Relaxed structures: Pm-3m TmTl(100) on Fm-3m LiF(100)

5 cells of TmTl(100) on 9 of LiF(100), with [02-1] along [011]; the film is strained by +1.5% and +1.5% in the plane and −2.7% along its normal. The learned potential PET-MAD placed the film on the substrate, for up to three pairs of terminations. DFT then relaxed up to 6 Å on each side of the interface, with the rest of the substrate held and the rest of the film rigid, and the same atoms of each slab alone.

The interface (81 F, 81 Li, 20 Tl and 20 Tm atoms), relaxed in r2SCAN+rVV10:
202
Lattice="8.4139 0 0 0 8.4139 0 0 0 44.8" pbc="T T F"
F 1.407 1.402 6.629
F 4.212 1.402 6.629
F 7.016 1.402 6.629
F 1.407 4.207 6.629
F 4.212 4.207 6.629
F 7.016 4.207 6.629
F 1.407 7.011 6.629
F 4.212 7.011 6.629
F 7.016 7.011 6.629
Li 0.002 2.803 6.711
Li 2.806 2.803 6.711
Li 5.611 2.803 6.711
Li 0.002 5.607 6.711
Li 2.806 5.607 6.711
Li 5.611 5.607 6.711
Li 0.002 8.412 6.711
Li 2.806 8.412 6.711
Li 5.611 8.412 6.711
Li 1.407 1.404 8.645
Li 4.211 1.404 8.645
Li 7.016 1.404 8.645
Li 1.407 4.209 8.645
Li 4.211 4.209 8.645
Li 7.016 4.209 8.645
Li 1.407 7.013 8.645
Li 4.211 7.013 8.645
Li 7.016 7.013 8.645
F 0.003 -0.001 8.656
F 2.807 -0.001 8.656
F 5.612 -0.001 8.656
F 0.003 2.804 8.656
F 2.807 2.804 8.656
F 5.612 2.804 8.656
F 0.003 5.609 8.656
F 2.807 5.609 8.656
F 5.612 5.609 8.656
Li 0 0 10.645
Li 2.805 0 10.645
Li 5.609 0 10.645
F 1.402 1.402 10.645
F 4.207 1.402 10.645
F 7.012 1.402 10.645
Li 0 2.805 10.645
Li 2.805 2.805 10.645
Li 5.609 2.805 10.645
F 1.402 4.207 10.645
F 4.207 4.207 10.645
F 7.012 4.207 10.645
Li 0 5.609 10.645
Li 2.805 5.609 10.645
Li 5.609 5.609 10.645
F 1.402 7.012 10.645
F 4.207 7.012 10.645
F 7.012 7.012 10.645
F 0 0 12.628
F 2.805 0 12.628
F 5.609 0 12.628
Li 1.402 1.402 12.628
Li 4.207 1.402 12.628
Li 7.012 1.402 12.628
F 0 2.805 12.628
F 2.805 2.805 12.628
F 5.609 2.805 12.628
Li 1.402 4.207 12.628
Li 4.207 4.207 12.628
Li 7.012 4.207 12.628
F 0 5.609 12.628
F 2.805 5.609 12.628
F 5.609 5.609 12.628
Li 1.402 7.012 12.628
Li 4.207 7.012 12.628
Li 7.012 7.012 12.628
Li 0 0 14.611
Li 2.805 0 14.611
Li 5.609 0 14.611
F 1.402 1.402 14.611
F 4.207 1.402 14.611
F 7.012 1.402 14.611
Li 0 2.805 14.611
Li 2.805 2.805 14.611
Li 5.609 2.805 14.611
F 1.402 4.207 14.611
F 4.207 4.207 14.611
F 7.012 4.207 14.611
Li 0 5.609 14.611
Li 2.805 5.609 14.611
Li 5.609 5.609 14.611
F 1.402 7.012 14.611
F 4.207 7.012 14.611
F 7.012 7.012 14.611
F 0 0 16.594
F 2.805 0 16.594
F 5.609 0 16.594
Li 1.402 1.402 16.594
Li 4.207 1.402 16.594
Li 7.012 1.402 16.594
F 0 2.805 16.594
F 2.805 2.805 16.594
F 5.609 2.805 16.594
Li 1.402 4.207 16.594
Li 4.207 4.207 16.594
Li 7.012 4.207 16.594
F 0 5.609 16.594
F 2.805 5.609 16.594
F 5.609 5.609 16.594
Li 1.402 7.012 16.594
Li 4.207 7.012 16.594
Li 7.012 7.012 16.594
Li 2.803 0.018 18.596
F 1.399 1.405 18.577
F 4.224 1.407 18.589
F 7.004 1.402 18.561
Li 0.012 2.801 18.568
Li 2.811 2.8 18.595
Li 5.589 2.806 18.583
F 1.397 4.224 18.574
F 4.213 4.212 18.59
F 7.003 4.214 18.574
Li 0.003 5.62 18.593
Li 2.804 5.609 18.592
Li 5.607 5.606 18.592
F 1.396 7.005 18.598
F 4.219 7.003 18.582
F 7.018 6.998 18.608
Li 0.012 8.409 18.597
Li 5.613 8.409 18.59
Li 7.032 1.413 20.448
F 2.79 2.842 20.533
F 8.374 2.827 20.524
Li 1.383 4.169 20.514
Li 7.026 4.188 20.482
Li 4.22 7.036 20.509
F 2.84 8.403 20.528
F 8.389 0.031 20.592
Li 4.175 1.365 20.623
Li 1.425 1.473 20.625
Li 4.157 4.223 20.608
F 2.799 5.628 20.616
F 5.599 5.579 20.622
Li 1.462 7.045 20.59
Li 6.984 6.993 20.637
F 5.641 8.407 20.6
F 5.667 2.8 20.652
F 0.01 5.545 20.67
Li 0.192 0.016 22.494
F 4.274 1.316 22.495
F 1.384 1.529 22.496
F 4.096 4.232 22.495
F 6.967 6.895 22.512
F 1.486 7.098 22.479
Li 5.308 2.82 22.55
Li 2.813 5.663 22.728
Li 0.074 5.861 22.676
Li 5.593 5.558 22.855
Li 5.68 8.38 22.905
Li 2.761 0.144 22.979
Li 2.829 2.767 22.993
F 4.255 6.971 23.297
F 1.226 4.538 23.358
F 6.639 3.678 23.474
F 7.376 0.874 23.583
Li 0.09 2.528 23.588
Tm 7.785 0.079 25.645
Tm 5.99 3.662 25.622
Tm 1.216 4.905 25.6
Tm 4.353 6.936 25.602
Tm 2.74 1.726 26.134
Tl 0.026 2.609 27.306
Tl 5.396 0.972 27.381
Tl 7.007 6.001 27.362
Tl 1.843 7.471 27.415
Tl 3.624 4.414 27.529
Tm 4.469 6.924 29.248
Tm 7.866 0.084 29.286
Tm 2.715 1.754 29.304
Tm 6.07 3.472 29.304
Tm 1.023 5.027 29.279
Tl 5.269 0.926 31.127
Tl 0.22 2.609 31.127
Tl 3.586 4.292 31.127
Tl 6.951 5.974 31.127
Tl 1.903 7.657 31.127
Tm 7.793 0.085 32.931
Tm 2.744 1.767 32.931
Tm 6.11 3.45 32.931
Tm 1.062 5.133 32.931
Tm 4.427 6.816 32.931
Tl 5.273 0.93 34.847
Tl 0.225 2.613 34.847
Tl 3.59 4.295 34.847
Tl 6.956 5.978 34.847
Tl 1.907 7.661 34.847
Tm 7.794 0.082 36.677
Tm 2.745 1.765 36.677
Tm 6.111 3.448 36.677
Tm 1.062 5.131 36.677
Tm 4.428 6.814 36.677
Tl 5.271 0.92 38.386
Tl 0.223 2.603 38.386
Tl 3.588 4.285 38.386
Tl 6.954 5.968 38.386
Tl 1.906 7.651 38.386

The strained slab of Pm-3m TmTl(100) alone (20 Tl and 20 Tm atoms), relaxed in r2SCAN+rVV10:
40
Lattice="8.4139 0 0 0 8.4139 0 0 0 25.92" pbc="T T F"
Tm 2.515 1.52 6.777
Tm 5.876 3.204 6.777
Tm 0.829 4.888 6.777
Tm 4.196 6.569 6.776
Tm 7.56 8.249 6.776
Tl 5.038 0.679 8.392
Tl 8.402 2.361 8.386
Tl 3.353 4.046 8.39
Tl 6.718 5.726 8.393
Tl 1.672 7.411 8.391
Tm 2.512 1.522 10.322
Tm 5.878 3.202 10.323
Tm 0.829 4.885 10.323
Tm 4.195 6.569 10.323
Tm 7.563 8.252 10.323
Tl 5.037 0.68 12.128
Tl 8.403 2.363 12.128
Tl 3.354 4.045 12.128
Tl 6.72 5.728 12.128
Tl 1.672 7.411 12.128
Tm 2.513 1.521 13.932
Tm 5.879 3.204 13.932
Tm 0.83 4.887 13.932
Tm 4.196 6.57 13.932
Tm 7.561 8.252 13.932
Tl 5.042 0.684 15.848
Tl 8.407 2.367 15.848
Tl 3.359 4.049 15.848
Tl 6.724 5.732 15.848
Tl 1.676 7.415 15.848
Tm 2.514 1.519 17.678
Tm 5.879 3.202 17.678
Tm 0.831 4.885 17.678
Tm 4.197 6.567 17.678
Tm 7.562 8.25 17.678
Tl 5.04 0.674 19.387
Tl 8.405 2.356 19.387
Tl 3.357 4.039 19.387
Tl 6.723 5.722 19.387
Tl 1.674 7.405 19.387

The interface (81 F, 81 Li, 20 Tl and 20 Tm atoms), relaxed in r2SCAN+rVV10:
202
Lattice="8.4139 0 0 0 8.4139 0 0 0 44.8" pbc="T T F"
F 1.407 1.402 6.526
F 4.212 1.402 6.526
F 7.016 1.402 6.526
F 1.407 4.207 6.526
F 4.212 4.207 6.526
F 7.016 4.207 6.526
F 1.407 7.011 6.526
F 4.212 7.011 6.526
F 7.016 7.011 6.526
Li 0.002 2.803 6.608
Li 2.806 2.803 6.608
Li 5.611 2.803 6.608
Li 0.002 5.607 6.608
Li 2.806 5.607 6.608
Li 5.611 5.607 6.608
Li 0.002 8.412 6.608
Li 2.806 8.412 6.608
Li 5.611 8.412 6.608
Li 1.407 1.404 8.542
Li 4.211 1.404 8.542
Li 7.016 1.404 8.542
Li 1.407 4.209 8.542
Li 4.211 4.209 8.542
Li 7.016 4.209 8.542
Li 1.407 7.013 8.542
Li 4.211 7.013 8.542
Li 7.016 7.013 8.542
F 0.003 -0.001 8.553
F 2.807 -0.001 8.553
F 5.612 -0.001 8.553
F 0.003 2.804 8.553
F 2.807 2.804 8.553
F 5.612 2.804 8.553
F 0.003 5.609 8.553
F 2.807 5.609 8.553
F 5.612 5.609 8.553
Li 0 0 10.542
Li 2.805 0 10.542
Li 5.609 0 10.542
F 1.402 1.402 10.542
F 4.207 1.402 10.542
F 7.012 1.402 10.542
Li 0 2.805 10.542
Li 2.805 2.805 10.542
Li 5.609 2.805 10.542
F 1.402 4.207 10.542
F 4.207 4.207 10.542
F 7.012 4.207 10.542
Li 0 5.609 10.542
Li 2.805 5.609 10.542
Li 5.609 5.609 10.542
F 1.402 7.012 10.542
F 4.207 7.012 10.542
F 7.012 7.012 10.542
F 0 0 12.525
F 2.805 0 12.525
F 5.609 0 12.525
Li 1.402 1.402 12.525
Li 4.207 1.402 12.525
Li 7.012 1.402 12.525
F 0 2.805 12.525
F 2.805 2.805 12.525
F 5.609 2.805 12.525
Li 1.402 4.207 12.525
Li 4.207 4.207 12.525
Li 7.012 4.207 12.525
F 0 5.609 12.525
F 2.805 5.609 12.525
F 5.609 5.609 12.525
Li 1.402 7.012 12.525
Li 4.207 7.012 12.525
Li 7.012 7.012 12.525
Li 0 0 14.508
Li 2.805 0 14.508
Li 5.609 0 14.508
F 1.402 1.402 14.508
F 4.207 1.402 14.508
F 7.012 1.402 14.508
Li 0 2.805 14.508
Li 2.805 2.805 14.508
Li 5.609 2.805 14.508
F 1.402 4.207 14.508
F 4.207 4.207 14.508
F 7.012 4.207 14.508
Li 0 5.609 14.508
Li 2.805 5.609 14.508
Li 5.609 5.609 14.508
F 1.402 7.012 14.508
F 4.207 7.012 14.508
F 7.012 7.012 14.508
F 0 0 16.491
F 2.805 0 16.491
F 5.609 0 16.491
Li 1.402 1.402 16.491
Li 4.207 1.402 16.491
Li 7.012 1.402 16.491
F 0 2.805 16.491
F 2.805 2.805 16.491
F 5.609 2.805 16.491
Li 1.402 4.207 16.491
Li 4.207 4.207 16.491
Li 7.012 4.207 16.491
F 0 5.609 16.491
F 2.805 5.609 16.491
F 5.609 5.609 16.491
Li 1.402 7.012 16.491
Li 4.207 7.012 16.491
Li 7.012 7.012 16.491
Li 0 -0.001 18.478
Li 5.607 0.001 18.479
F 1.404 1.403 18.48
F 4.207 1.401 18.481
F 7.013 1.402 18.48
Li 2.805 2.804 18.478
Li 5.61 2.805 18.481
Li 8.412 2.804 18.478
F 1.402 4.207 18.48
F 4.207 4.208 18.481
F 7.013 4.208 18.48
Li 2.805 5.608 18.478
Li 5.61 5.609 18.478
Li 8.413 5.61 18.48
F 1.403 7.012 18.48
F 4.207 7.011 18.481
F 7.012 7.013 18.48
Li 2.804 8.411 18.48
F 0.003 0.002 20.47
Li 1.408 1.406 20.476
Li 4.204 1.4 20.482
Li 7.016 1.399 20.481
F 0.005 2.804 20.473
F 2.801 2.805 20.474
F 5.61 2.805 20.459
Li 1.398 4.202 20.475
Li 4.203 4.21 20.478
Li 7.014 4.212 20.481
F 2.803 5.606 20.47
F 5.611 5.613 20.473
F 8.412 5.613 20.47
Li 1.402 7.012 20.479
Li 4.21 7.007 20.479
Li 7.008 7.016 20.475
F 2.807 8.412 20.47
F 5.61 8.41 20.473
Li 0.018 0.008 22.439
Li 5.614 2.806 22.395
Li 2.782 5.6 22.434
Li 8.406 5.628 22.436
Li 2.814 8.393 22.438
Li 5.602 0.015 22.453
F 1.414 1.4 22.505
F 4.211 1.402 22.471
F 7.014 1.405 22.469
Li 2.82 2.81 22.455
Li 8.401 2.799 22.454
F 1.391 4.209 22.501
F 4.206 4.205 22.473
F 7.01 4.21 22.471
Li 5.612 5.596 22.456
F 1.403 7.012 22.469
F 4.205 7.001 22.499
F 7.013 7.024 22.506
Tl 2.162 1.139 25.547
Tl 7.182 7.799 25.54
Tl 5.505 2.795 25.582
Tl 0.498 4.44 25.551
Tl 3.882 6.138 25.557
Tm 4.675 0.258 27.208
Tm 8.037 1.922 27.195
Tm 2.999 3.638 27.236
Tm 6.392 5.295 27.227
Tm 1.328 6.997 27.16
Tl 2.151 1.096 29.047
Tl 7.218 7.827 29.046
Tl 5.529 2.778 29.054
Tl 0.487 4.468 29.05
Tl 3.846 6.16 29.05
Tm 4.686 0.259 30.933
Tm 8.052 1.941 30.933
Tm 3.004 3.624 30.933
Tm 6.369 5.307 30.933
Tm 1.321 6.99 30.933
Tl 2.162 1.1 32.738
Tl 5.528 2.783 32.738
Tl 0.48 4.465 32.738
Tl 3.845 6.148 32.738
Tl 7.211 7.831 32.738
Tm 4.686 0.254 34.608
Tm 8.052 1.937 34.608
Tm 3.003 3.62 34.608
Tm 6.369 5.303 34.608
Tm 1.321 6.985 34.608
Tl 2.162 1.096 36.593
Tl 5.527 2.779 36.593
Tl 0.479 4.462 36.593
Tl 3.845 6.145 36.593
Tl 7.21 7.827 36.593
Tm 4.684 0.248 38.301
Tm 8.049 1.931 38.301
Tm 3.001 3.613 38.301
Tm 6.367 5.296 38.301
Tm 1.318 6.979 38.301

The strained slab of Pm-3m TmTl(100) alone (20 Tl and 20 Tm atoms), relaxed in r2SCAN+rVV10:
40
Lattice="8.4139 0 0 0 8.4139 0 0 0 25.92" pbc="T T F"
Tl 2.151 1.106 6.643
Tl 5.531 2.783 6.64
Tl 0.48 4.458 6.644
Tl 3.841 6.146 6.636
Tl 7.212 7.841 6.64
Tm 4.679 0.26 8.281
Tm 8.047 1.944 8.297
Tm 3.007 3.624 8.289
Tm 6.369 5.313 8.281
Tm 1.318 6.989 8.285
Tl 2.16 1.1 10.137
Tl 5.526 2.786 10.137
Tl 0.479 4.469 10.137
Tl 3.844 6.151 10.134
Tl 7.206 7.832 10.136
Tm 4.684 0.262 12.016
Tm 8.05 1.944 12.016
Tm 3.001 3.627 12.016
Tm 6.367 5.31 12.016
Tm 1.319 6.993 12.016
Tl 2.16 1.103 13.82
Tl 5.525 2.786 13.82
Tl 0.477 4.469 13.82
Tl 3.843 6.151 13.82
Tl 7.208 7.834 13.82
Tm 4.684 0.257 15.69
Tm 8.049 1.94 15.69
Tm 3.001 3.623 15.69
Tm 6.367 5.306 15.69
Tm 1.318 6.988 15.69
Tl 2.159 1.099 17.675
Tl 5.525 2.782 17.675
Tl 0.476 4.465 17.675
Tl 3.842 6.148 17.675
Tl 7.208 7.831 17.675
Tm 4.681 0.251 19.383
Tm 8.047 1.934 19.383
Tm 2.998 3.616 19.383
Tm 6.364 5.299 19.383
Tm 1.316 6.982 19.383
